Relaxed structures from a DFT study of these cases:
- a Si vacancy with added H near the interface of SiO2 on the polar faces of 4H-SiC
- a Si vacancy near the interface of SiO2 on the polar faces of 4H-SiC

They can include metastable forms and reference structures, such as a clean host or a free molecule. Learned potentials proposed many of the starting structures, and made any amorphous part.

A periodic cell (C91H9O63Si119, charge -2, net moment 1 μB), relaxed in r2SCAN:
282
Lattice="11.0972 0 0 -0.4268 11.089 0 -0.8096 0.6209 25.9901" pbc="T T T"
C 4.061 4.632 0.502
C 4.932 1.631 0.642
C 3.17 7.622 0.625
C 7.961 1.038 0.731
C 0.972 5.298 0.725
C 6.158 6.859 0.696
C 8.275 9.024 0.696
C 10.85 0.108 0.758
C 1.885 2.379 0.753
C 10.014 3.048 0.779
C 7.034 3.886 0.772
C 9.183 6.063 0.811
C 0.183 8.285 0.796
C 5.304 9.812 0.776
C 2.317 10.557 0.753
Si 3.625 2.894 1.236
Si 2.754 5.85 1.175
Si 6.597 2.172 1.349
Si 5.739 5.126 1.297
Si 4.878 8.082 1.335
Si 1.895 8.815 1.345
Si 7.033 10.318 1.273
Si 1.459 0.659 1.38
Si 0.606 3.575 1.385
Si 8.738 4.314 1.392
Si -0.225 6.581 1.436
Si 7.854 7.317 1.354
Si 9.983 9.495 1.377
Si 4.034 11.039 1.363
Si 9.632 1.362 1.494
C 2.752 5.839 3.12
C 6.595 2.147 3.229
C 3.621 2.895 3.155
C 5.73 5.107 3.19
C 7.878 7.315 3.229
C 4.88 8.068 3.21
C 1.905 8.802 3.226
C 7.035 10.309 3.185
C 4.035 11.033 3.235
C 1.468 0.666 3.252
C 9.602 1.385 3.324
C 0.619 3.606 3.256
C 8.737 4.352 3.258
C -0.22 6.568 3.282
C 10 9.517 3.251
Si 5.31 3.382 3.847
Si 2.341 4.121 3.826
Si 4.451 6.338 3.829
Si 6.593 8.567 3.842
Si 6.172 0.425 3.866
Si 3.184 1.175 3.86
Si 0.21 1.893 3.925
Si 8.299 2.629 3.896
Si 10.447 4.841 3.898
Si 7.44 5.59 3.86
Si 1.498 7.069 3.857
Si 9.585 7.801 3.893
Si 3.608 9.302 3.87
Si 0.618 10.024 3.883
Si 8.728 10.748 3.902
C 6.171 0.412 5.749
C 5.314 3.374 5.738
C 2.344 4.12 5.725
C 7.446 5.592 5.741
C 4.458 6.338 5.722
C 1.497 7.071 5.742
C 6.594 8.561 5.729
C 3.183 1.171 5.752
C 0.2 1.896 5.792
C 8.298 2.629 5.769
C 10.445 4.848 5.769
C 9.59 7.805 5.766
C 3.611 9.299 5.753
C 0.62 10.03 5.766
C 8.727 10.753 5.773
Si 1.481 0.666 6.414
Si 9.58 1.392 6.399
Si 6.586 2.131 6.391
Si 3.613 2.889 6.397
Si 0.643 3.627 6.394
Si 8.73 4.359 6.386
Si 5.732 5.105 6.368
Si 2.767 5.839 6.393
Si -0.209 6.578 6.388
Si 7.871 7.325 6.372
Si 4.888 8.062 6.389
Si 1.909 8.8 6.399
Si 10.013 9.53 6.412
Si 7.019 10.272 6.404
Si 4.034 11.022 6.397
C 5.733 5.103 8.234
C 7.873 7.329 8.232
C 1.478 0.673 8.293
C 9.576 1.391 8.263
C 6.582 2.12 8.265
C 3.616 2.884 8.286
C 0.646 3.63 8.262
C 8.735 4.357 8.253
C 2.767 5.835 8.264
C -0.203 6.584 8.253
C 4.891 8.056 8.27
C 1.907 8.808 8.262
C 10.011 9.535 8.287
C 7.019 10.274 8.277
C 4.028 11.021 8.273
Si 9.171 6.118 8.847
Si 7.872 0.905 8.936
Si 1.911 2.403 8.937
Si 10.042 3.107 8.866
Si 6.993 3.854 8.854
Si 4.038 4.615 8.929
Si 1.069 5.352 8.935
Si 6.173 6.824 8.895
Si 0.211 8.306 8.927
Si 8.293 9.043 8.921
Si 5.303 9.781 8.933
Si 2.333 10.518 8.928
Si -0.663 11.266 8.922
Si 4.88 1.643 8.956
Si 3.176 7.568 8.962
C 10.051 3.094 10.721
C 6.991 3.836 10.7
C 9.175 6.121 10.69
C 3.052 7.543 10.748
C 7.888 0.916 10.841
C 1.906 2.412 10.837
C 4.044 4.619 10.829
C 1.054 5.329 10.834
C 6.24 6.765 10.757
C 0.174 8.315 10.808
C 8.287 9.044 10.813
C 5.342 9.972 10.76
C 2.316 10.53 10.809
C -0.67 11.279 10.808
C 4.87 1.66 10.877
Si 8.735 4.358 11.118
H 5.479 7.452 11.152
Si 1.474 0.675 11.422
Si 5.776 5.09 11.415
Si -0.24 6.567 11.407
Si 7.886 7.299 11.426
Si 1.932 8.776 11.423
Si 10.005 9.544 11.412
Si 9.588 1.428 11.465
Si 6.605 2.153 11.458
Si 3.601 2.918 11.507
Si 0.605 3.628 11.468
Si 2.789 5.903 11.454
Si 7.008 10.259 11.483
Si 4.007 10.98 11.505
C 8.743 4.347 12.842
C 1.48 0.683 13.282
C 5.819 5.092 13.304
C -0.274 6.54 13.312
C 7.907 7.282 13.331
C 1.892 8.801 13.312
C 10.018 9.568 13.278
C 9.592 1.462 13.442
C 6.624 2.178 13.388
C 0.573 3.632 13.425
C 2.796 5.873 13.367
C 7.029 10.284 13.374
C 4.018 10.988 13.422
C 3.585 2.929 13.468
C 4.939 8.081 13.723
Si 7.637 5.451 13.818
Si 8.358 2.884 13.889
Si 10.204 4.803 13.862
Si 1.442 7.08 13.903
Si 9.608 7.821 13.867
Si 0.63 10.039 13.892
Si 8.736 10.787 13.947
Si 6.166 0.426 13.971
Si 3.172 1.153 13.97
Si 0.232 1.883 14.005
Si 5.352 3.415 13.967
Si 2.263 4.219 14.039
Si 4.566 6.359 13.968
Si 6.626 8.525 14.049
Si 3.589 9.194 14.084
C 8.728 4.406 15.163
H 1.274 7.127 15.354
O 9.622 7.976 15.506
O 0.646 10.226 15.545
O 6.054 0.466 15.599
O 2.956 1.048 15.61
O 5.516 3.535 15.619
O 4.715 6.03 15.608
O 8.797 10.562 15.592
O 0.429 1.67 15.68
O 2.011 4.469 15.676
O 7.088 8.592 15.681
O 3.174 9.045 15.732
Si 1.535 0.545 16.223
H 8.711 4.443 16.25
Si 8.577 9.044 16.156
Si 5.165 4.811 16.546
Si 6.209 0.789 17.148
H 10.391 1.725 17.07
Si 2.418 5.11 17.108
Si 3.041 8.252 17.13
O 2.466 6.724 17.152
O 7.44 1.822 17.338
O 3.87 4.478 17.474
O 6.267 5.19 17.676
O 8.856 9.001 17.736
O 4.883 1.508 17.77
O 4.527 8.212 17.777
O 1.243 11.479 17.833
O 6.064 10.459 17.897
O 10.02 1.553 17.951
O 2.048 9.037 18.164
O 1.493 4.563 18.337
Si 8.613 2.171 18.385
O 8.738 3.79 18.553
Si 5.576 9.088 18.61
O 8.956 6.506 18.721
Si 8.411 8.024 18.933
O 6.798 8.1 18.999
Si 1.471 10.314 18.958
Si 4.541 2.223 19.183
O 2.97 2.573 19.345
Si 5.867 5.032 19.269
O 5.45 3.494 19.53
Si 8.693 5.103 19.498
Si 1.867 3.699 19.662
H 4.835 5.965 19.714
O 0.05 10.061 19.687
O 8.173 1.462 19.781
O 4.866 9.537 19.989
O 7.216 5.251 20.146
O 0.502 3.012 20.216
O 2.505 10.658 20.191
O 4.973 1.144 20.303
O 9.029 8.609 20.303
O 9.783 4.901 20.674
Si 4.062 10.744 20.671
Si 10.076 9.713 20.837
O 2.418 4.656 20.888
Si 8.66 1.186 21.286
Si -0.537 3.627 21.308
O 9.244 11.006 21.35
O 9.5 2.502 21.747
O 1.048 6.712 21.761
O -0.242 9.039 22.095
O 7.337 0.948 22.213
Si 1.643 5.258 22.181
O 4.522 10.651 22.229
O 0.396 4.237 22.512
Si 0.188 7.648 22.764
Si 5.615 11.521 23.065
O 9.96 6.802 23.206
O 2.529 5.518 23.513
O 5.21 1.566 23.831
O 8.835 4.458 24.095
O 1.138 7.921 24.053
O 4.102 3.7 24.219
O 9.768 2.031 24.318
O 5.078 5.989 24.306
O 3.933 8.179 24.267
O 6.672 8.248 24.274
O 2.386 10.115 24.332
O 8.708 10.375 24.331
O 6.163 10.656 24.303
O -0.001 11.235 24.33
O 2.616 1.582 24.365
Si 9.59 5.876 24.473
Si 3.676 5.176 24.611
Si 4.07 2.204 24.753
Si 5.319 7.511 24.823
Si 2.44 8.56 24.772
Si 7.314 9.671 24.838
Si 1.498 11.317 24.906
Si 9.633 11.624 24.889
Si 8.8 3.121 25.046
O 7.445 2.142 25.319
O -0.093 5.667 25.282
O 8.542 6.758 25.35
H 0.994 3.013 25.648
H 6.257 4.495 25.668
H -0.646 8.859 25.691
H 4.462 10.445 25.674

A periodic cell (C91H9O63Si119, charge -1), relaxed in r2SCAN:
282
Lattice="11.0972 0 0 -0.4268 11.089 0 -0.8096 0.6209 25.9901" pbc="T T T"
C 4.061 4.631 0.502
C 4.931 1.63 0.643
C 3.171 7.621 0.625
C 7.96 1.037 0.731
C 0.972 5.297 0.724
C 6.158 6.858 0.696
C 8.275 9.023 0.697
C 10.85 0.107 0.758
C 1.885 2.378 0.753
C 10.014 3.047 0.779
C 7.033 3.885 0.772
C 9.183 6.062 0.811
C 0.183 8.284 0.797
C 5.303 9.812 0.777
C 2.317 10.556 0.753
Si 3.625 2.894 1.232
Si 2.754 5.849 1.17
Si 6.596 2.17 1.346
Si 5.739 5.125 1.293
Si 4.878 8.081 1.331
Si 1.895 8.814 1.341
Si 7.033 10.317 1.269
Si 1.459 0.658 1.376
Si 0.605 3.575 1.381
Si 8.738 4.312 1.389
Si -0.225 6.58 1.432
Si 7.854 7.316 1.35
Si 9.983 9.495 1.374
Si 4.033 11.038 1.36
Si 9.632 1.36 1.492
C 2.751 5.838 3.121
C 6.595 2.146 3.23
C 3.62 2.894 3.156
C 5.73 5.106 3.19
C 7.877 7.314 3.229
C 4.879 8.067 3.211
C 1.905 8.802 3.226
C 7.034 10.307 3.186
C 4.035 11.032 3.236
C 1.468 0.665 3.253
C 9.602 1.384 3.325
C 0.618 3.604 3.257
C 8.737 4.351 3.258
C -0.221 6.567 3.283
C 9.999 9.517 3.252
Si 5.31 3.38 3.842
Si 2.341 4.12 3.82
Si 4.45 6.336 3.823
Si 6.593 8.566 3.837
Si 6.171 0.424 3.861
Si 3.184 1.174 3.855
Si 0.209 1.892 3.921
Si 8.298 2.628 3.892
Si 10.446 4.84 3.893
Si 7.44 5.589 3.855
Si 1.497 7.068 3.851
Si 9.584 7.8 3.888
Si 3.608 9.301 3.864
Si 0.618 10.024 3.878
Si 8.726 10.747 3.898
C 5.314 3.372 5.738
C 2.344 4.119 5.726
C 7.445 5.59 5.741
C 4.458 6.337 5.722
C 1.496 7.07 5.741
C 6.593 8.559 5.732
C 6.17 0.411 5.75
C 3.182 1.169 5.753
C 0.199 1.895 5.792
C 8.297 2.627 5.769
C 10.445 4.847 5.768
C 9.59 7.804 5.765
C 3.611 9.298 5.753
C 0.619 10.03 5.766
C 8.725 10.751 5.775
Si 1.48 0.667 6.408
Si 9.578 1.392 6.395
Si 6.586 2.13 6.385
Si 3.613 2.888 6.391
Si 0.641 3.626 6.387
Si 8.73 4.357 6.38
Si 5.733 5.102 6.361
Si 2.766 5.837 6.38
Si -0.212 6.577 6.378
Si 7.871 7.323 6.365
Si 4.888 8.06 6.377
Si 1.907 8.8 6.386
Si 10.011 9.529 6.405
Si 7.017 10.271 6.4
Si 4.034 11.022 6.391
C 5.734 5.1 8.233
C 7.873 7.327 8.231
C 1.477 0.673 8.293
C 9.575 1.39 8.263
C 6.582 2.118 8.264
C 3.616 2.884 8.286
C 0.646 3.629 8.262
C 8.735 4.356 8.253
C 2.766 5.834 8.264
C -0.205 6.583 8.25
C 4.893 8.055 8.275
C 1.903 8.809 8.26
C 10.01 9.535 8.286
C 7.016 10.271 8.282
C 4.026 11.02 8.275
Si 6.996 3.85 8.85
Si 9.17 6.114 8.841
Si 7.871 0.905 8.932
Si 1.911 2.403 8.933
Si 10.042 3.105 8.863
Si 4.041 4.61 8.923
Si 1.064 5.35 8.922
Si 6.179 6.816 8.89
Si 3.176 7.571 8.914
Si 0.205 8.305 8.913
Si 8.293 9.04 8.916
Si 5.3 9.786 8.935
Si 2.33 10.524 8.922
Si -0.665 11.266 8.919
Si 4.881 1.645 8.951
C 10.055 3.094 10.722
C 6.995 3.831 10.699
C 9.179 6.118 10.688
C 3.003 7.538 10.734
C 7.883 0.91 10.841
C 1.908 2.415 10.837
C 4.05 4.614 10.829
C 1.06 5.34 10.828
C 6.242 6.756 10.753
C 0.183 8.308 10.801
C 8.291 9.039 10.812
C 5.326 9.957 10.775
C 2.315 10.539 10.81
C -0.669 11.279 10.808
C 4.873 1.659 10.876
Si 8.738 4.355 11.119
H 5.502 7.456 11.154
Si 1.469 0.683 11.425
Si 5.786 5.08 11.415
Si -0.242 6.566 11.411
Si 7.892 7.294 11.424
Si 1.913 8.816 11.445
Si 10.006 9.551 11.414
Si 9.588 1.426 11.468
Si 6.608 2.15 11.462
Si 3.599 2.911 11.513
Si 0.608 3.626 11.47
Si 2.79 5.866 11.474
Si 7.005 10.252 11.487
Si 4.004 10.982 11.517
C 8.744 4.347 12.843
C 1.479 0.687 13.283
C 5.821 5.091 13.3
C -0.274 6.542 13.312
C 7.906 7.281 13.327
C 1.891 8.807 13.319
C 10.02 9.569 13.279
C 9.592 1.462 13.443
C 6.624 2.179 13.391
C 0.574 3.635 13.424
C 2.798 5.874 13.371
C 7.028 10.285 13.373
C 4.016 10.993 13.428
C 3.586 2.931 13.472
C 4.935 8.086 13.725
Si 7.64 5.45 13.822
Si 8.359 2.885 13.895
Si 10.203 4.803 13.866
Si 1.438 7.083 13.909
Si 9.607 7.823 13.87
Si 0.625 10.049 13.902
Si 6.168 0.431 13.981
Si 3.169 1.158 13.979
Si 0.231 1.885 14.011
Si 5.354 3.416 13.974
Si 4.57 6.344 13.969
Si 6.644 8.532 14.049
Si 8.737 10.789 13.952
Si 2.26 4.215 14.05
Si 3.579 9.214 14.098
C 8.728 4.408 15.166
H 1.278 7.134 15.358
O 9.614 7.975 15.505
O 0.649 10.231 15.55
O 6.056 0.46 15.603
O 2.955 1.049 15.615
O 5.518 3.554 15.62
O 4.735 6.054 15.604
O 8.792 10.556 15.591
O 0.432 1.676 15.679
O 2.006 4.481 15.676
O 7.081 8.588 15.675
O 3.189 9.038 15.731
Si 1.534 0.552 16.236
Si 8.571 9.041 16.165
H 8.712 4.446 16.252
Si 5.171 4.83 16.553
H 10.394 1.75 17.084
Si 2.412 5.116 17.117
O 2.461 6.731 17.142
Si 3.044 8.255 17.144
Si 6.213 0.783 17.157
O 7.443 1.818 17.336
O 3.868 4.494 17.462
O 6.268 5.21 17.68
O 8.846 8.996 17.739
O 4.883 1.5 17.77
O 4.53 8.21 17.78
O 1.241 11.486 17.84
O 6.07 10.45 17.896
O 10.018 1.55 17.955
O 2.05 9.051 18.158
O 1.492 4.566 18.339
Si 8.611 2.171 18.392
O 8.735 3.791 18.547
Si 5.577 9.086 18.622
O 8.957 6.504 18.72
Si 8.41 8.019 18.944
O 6.796 8.095 19.007
Si 1.468 10.319 18.969
Si 4.544 2.222 19.183
O 2.974 2.58 19.334
Si 5.873 5.034 19.276
O 5.46 3.492 19.51
Si 8.698 5.101 19.5
Si 1.868 3.699 19.667
H 4.835 5.959 19.723
O 0.046 10.059 19.686
O 8.17 1.462 19.784
O 4.86 9.539 19.991
O 0.507 3.007 20.218
O 7.223 5.249 20.151
O 2.502 10.662 20.197
O 4.972 1.146 20.305
O 9.029 8.608 20.308
O 9.792 4.897 20.669
Si 4.06 10.748 20.679
Si 10.076 9.714 20.843
O 2.421 4.657 20.888
Si 8.659 1.186 21.29
Si -0.532 3.623 21.31
O 9.243 11.006 21.351
O 9.501 2.501 21.746
O 1.049 6.713 21.761
O -0.239 9.04 22.097
O 7.337 0.948 22.216
Si 1.644 5.259 22.182
O 4.521 10.652 22.234
O 0.399 4.236 22.513
Si 0.189 7.647 22.765
Si 5.617 11.521 23.07
O 9.961 6.801 23.206
O 2.529 5.52 23.514
O 5.211 1.565 23.835
O 8.834 4.458 24.097
O 1.138 7.919 24.056
O 4.101 3.699 24.22
O 9.768 2.03 24.317
O 5.081 5.987 24.309
O 3.934 8.178 24.267
O 6.675 8.246 24.275
O 2.388 10.114 24.332
O 8.709 10.372 24.332
O 6.163 10.655 24.308
O -0.001 11.233 24.33
O 2.615 1.583 24.366
Si 9.59 5.875 24.471
Si 3.677 5.176 24.608
Si 4.069 2.204 24.752
Si 5.32 7.51 24.82
Si 2.441 8.559 24.769
Si 7.315 9.669 24.836
Si 1.498 11.316 24.903
Si 9.633 11.622 24.887
Si 8.799 3.12 25.044
O 7.445 2.14 25.321
O -0.094 5.663 25.282
O 8.544 6.759 25.351
H 0.994 3.012 25.648
H 6.256 4.493 25.668
H -0.646 8.858 25.692
H 4.462 10.444 25.675

A periodic cell (C91H9O63Si119, net moment 1 μB), relaxed in r2SCAN:
282
Lattice="11.0972 0 0 -0.4268 11.089 0 -0.8096 0.6209 25.9901" pbc="T T T"
C 4.061 4.627 0.503
C 4.931 1.627 0.647
C 3.171 7.617 0.624
C 7.964 1.031 0.731
C 0.975 5.292 0.723
C 6.159 6.854 0.695
C 8.277 9.02 0.695
C 10.854 0.103 0.758
C 1.888 2.372 0.757
C 10.018 3.041 0.78
C 7.035 3.88 0.77
C 9.186 6.058 0.808
C 0.185 8.281 0.8
C 5.305 9.808 0.78
C 2.319 10.551 0.757
Si 3.626 2.89 1.234
Si 2.756 5.845 1.169
Si 6.599 2.164 1.342
Si 5.74 5.12 1.287
Si 7.856 7.313 1.344
Si 4.878 8.077 1.329
Si 1.897 8.81 1.342
Si 7.036 10.312 1.267
Si 1.461 0.651 1.379
Si 0.609 3.569 1.381
Si 8.741 4.307 1.381
Si -0.222 6.576 1.429
Si 9.985 9.492 1.373
Si 4.035 11.034 1.361
Si 9.636 1.354 1.491
C 2.754 5.834 3.125
C 6.598 2.138 3.229
C 3.62 2.888 3.162
C 5.731 5.1 3.188
C 7.88 7.309 3.227
C 4.88 8.063 3.214
C 1.907 8.797 3.232
C 7.036 10.301 3.189
C 4.036 11.027 3.241
C 1.471 0.658 3.262
C 9.606 1.376 3.328
C 0.624 3.599 3.261
C 8.741 4.344 3.253
C -0.215 6.562 3.283
C 10.003 9.514 3.256
Si 5.312 3.373 3.834
Si 2.345 4.119 3.825
Si 7.444 5.581 3.841
Si 4.452 6.331 3.82
Si 6.594 8.56 3.832
Si 6.173 0.416 3.861
Si 3.187 1.169 3.861
Si 0.213 1.886 3.921
Si 8.302 2.62 3.883
Si 10.45 4.834 3.886
Si 1.503 7.064 3.852
Si 9.589 7.795 3.88
Si 3.608 9.298 3.867
Si 0.621 10.016 3.885
Si 8.726 10.739 3.9
C 5.316 3.363 5.731
C 2.35 4.123 5.743
C 7.452 5.58 5.729
C 4.462 6.332 5.726
C 6.595 8.551 5.734
C 6.17 0.401 5.756
C 3.186 1.164 5.77
C 0.202 1.89 5.798
C 8.299 2.618 5.763
C 10.45 4.841 5.764
C 1.502 7.067 5.75
C 9.597 7.798 5.758
C 3.61 9.294 5.764
C 0.624 10.021 5.785
C 8.72 10.742 5.787
Si 5.74 5.093 6.339
Si 7.877 7.311 6.341
Si 1.481 0.663 6.412
Si 9.578 1.384 6.39
Si 6.588 2.123 6.373
Si 3.619 2.888 6.392
Si 0.645 3.624 6.385
Si 8.736 4.347 6.362
Si 2.774 5.846 6.396
Si -0.207 6.57 6.368
Si 4.891 8.055 6.372
Si 1.914 8.79 6.404
Si 10.009 9.519 6.405
Si 7.008 10.26 6.409
Si 4.039 11.014 6.404
C 8.743 4.341 8.236
C 5.744 5.074 8.213
C -0.198 6.576 8.244
C 7.896 7.311 8.206
C 1.472 0.673 8.303
C 9.571 1.38 8.264
C 6.584 2.108 8.255
C 3.622 2.891 8.296
C 0.652 3.631 8.265
C 2.78 5.859 8.307
C 4.898 8.049 8.27
C 1.916 8.794 8.303
C 10.003 9.522 8.294
C 6.994 10.254 8.312
C 4.034 11.008 8.309
Si 7.011 3.835 8.826
Si 9.182 6.092 8.816
Si 6.197 6.796 8.82
Si 7.865 0.894 8.922
Si 4.885 1.647 8.944
Si 1.916 2.407 8.932
Si 10.047 3.094 8.854
Si 4.061 4.623 8.925
Si 1.072 5.352 8.919
Si 0.199 8.295 8.909
Si 8.28 9.013 8.911
Si 2.321 10.529 8.932
Si -0.674 11.255 8.916
Si 3.225 7.59 8.971
Si 5.282 9.743 8.975
C 10.072 3.07 10.721
C 7.027 3.813 10.674
C 9.191 6.073 10.662
C 7.844 0.873 10.832
C 1.926 2.438 10.839
C 4.132 4.699 10.829
C 1.095 5.374 10.829
C 0.183 8.292 10.8
C 8.205 8.941 10.803
C 2.29 10.556 10.819
C -0.7 11.25 10.808
C 4.878 1.659 10.873
C 3.288 7.696 10.924
C 5.181 9.681 10.926
Si 8.762 4.32 11.111
H 5.432 7.551 11.213
Si 1.445 0.696 11.422
Si 5.941 5.145 11.398
Si -0.25 6.562 11.407
Si 7.822 7.119 11.396
Si 1.875 8.839 11.447
Si 9.963 9.505 11.406
Si 9.564 1.4 11.461
Si 6.6 2.15 11.459
Si 3.632 2.949 11.507
Si 0.623 3.64 11.466
Si 2.824 5.913 11.474
Si 6.949 10.212 11.454
Si 3.977 11.017 11.503
C 4.694 8.262 11.571
C 8.726 4.344 12.838
C 1.444 0.702 13.278
C 5.814 5.11 13.273
C -0.31 6.545 13.309
C 7.86 7.263 13.288
C 4.824 8.129 13.256
C 1.83 8.83 13.316
C 9.975 9.563 13.275
C 6.984 10.29 13.328
C 9.558 1.455 13.441
C 6.6 2.194 13.395
C 0.553 3.643 13.418
C 2.765 5.886 13.371
C 3.979 11.02 13.417
C 3.57 2.954 13.467
Si 7.625 5.442 13.831
Si 8.339 2.885 13.896
Si 10.182 4.802 13.865
Si 4.533 6.353 13.867
Si 1.394 7.098 13.908
Si 9.555 7.82 13.85
Si 6.601 8.54 13.91
Si 0.573 10.071 13.903
Si 8.688 10.781 13.936
Si 6.136 0.444 13.97
Si 3.131 1.183 13.973
Si 0.196 1.895 14.002
Si 5.332 3.445 13.966
Si 3.511 9.258 14.025
Si 2.232 4.223 14.05
C 8.712 4.409 15.167
H 1.229 7.167 15.353
O 4.802 6.26 15.505
O 9.466 7.942 15.482
O 6.038 0.442 15.586
O 2.92 1.071 15.606
O 5.493 3.695 15.595
O 6.904 8.561 15.556
O 3.334 8.967 15.646
O 0.632 10.246 15.55
O 8.669 10.515 15.567
O 0.391 1.692 15.667
O 1.97 4.513 15.667
Si 8.399 9.001 16.117
Si 1.496 0.582 16.235
H 8.692 4.45 16.252
Si 5.177 5.01 16.492
Si 6.202 0.747 17.149
H 10.37 1.774 17.101
Si 2.378 5.183 17.095
O 2.404 6.799 17.089
Si 3.067 8.283 17.109
O 7.417 1.796 17.321
O 3.876 4.661 17.386
O 6.265 5.364 17.632
O 4.855 1.435 17.747
O 8.668 8.955 17.685
O 1.619 0.458 17.836
O 4.524 8.189 17.793
O 6.074 10.404 17.863
O 9.984 1.54 17.957
O 2.093 9.162 18.06
O 1.495 4.626 18.33
Si 8.575 2.166 18.388
O 8.695 3.788 18.516
Si 5.554 9.08 18.648
O 8.925 6.496 18.7
Si 8.352 7.997 18.942
Si 1.463 10.367 18.942
Si 4.544 2.237 19.125
O 6.741 8.074 19.088
Si 5.864 5.072 19.221
O 2.985 2.64 19.251
O 5.49 3.506 19.336
Si 8.677 5.09 19.483
Si 1.875 3.734 19.645
O 0.053 10.032 19.645
H 4.803 5.942 19.714
O 8.133 1.466 19.781
O 4.816 9.595 19.974
O 7.199 5.248 20.125
O 0.518 3.027 20.18
O 2.482 10.722 20.174
O 4.95 1.212 20.301
O 9.033 8.609 20.258
O 9.776 4.882 20.643
Si 4.037 10.811 20.673
Si 10.078 9.705 20.81
O 2.433 4.667 20.878
Si 8.658 1.18 21.278
Si -0.527 3.621 21.285
O 9.242 10.999 21.307
O 9.52 2.486 21.72
O 1.051 6.714 21.748
O -0.246 9.032 22.067
O 7.346 0.947 22.218
Si 1.648 5.263 22.173
O 4.505 10.699 22.221
O 0.402 4.236 22.487
Si 0.188 7.648 22.753
Si 5.62 11.532 23.072
O 9.966 6.796 23.2
O 2.526 5.522 23.509
O 5.228 1.576 23.852
O 1.136 7.927 24.043
O 8.84 4.454 24.098
O 4.089 3.696 24.218
O 9.777 2.027 24.312
O 5.079 5.98 24.31
O 3.935 8.172 24.265
O 6.679 8.237 24.277
O 2.397 10.113 24.337
O 8.707 10.373 24.328
O 6.156 10.64 24.295
O 0.002 11.222 24.332
O 2.619 1.576 24.366
Si 9.597 5.873 24.468
Si 3.673 5.175 24.606
Si 4.069 2.203 24.755
Si 5.321 7.505 24.817
Si 2.442 8.556 24.764
Si 7.315 9.665 24.831
Si 1.501 11.311 24.905
Si 9.636 11.619 24.883
Si 8.808 3.114 25.042
O 7.459 2.127 25.322
O -0.086 5.659 25.281
O 8.556 6.76 25.35
H 0.996 3.002 25.652
H 6.257 4.487 25.665
H -0.643 8.857 25.694
H 4.463 10.442 25.678
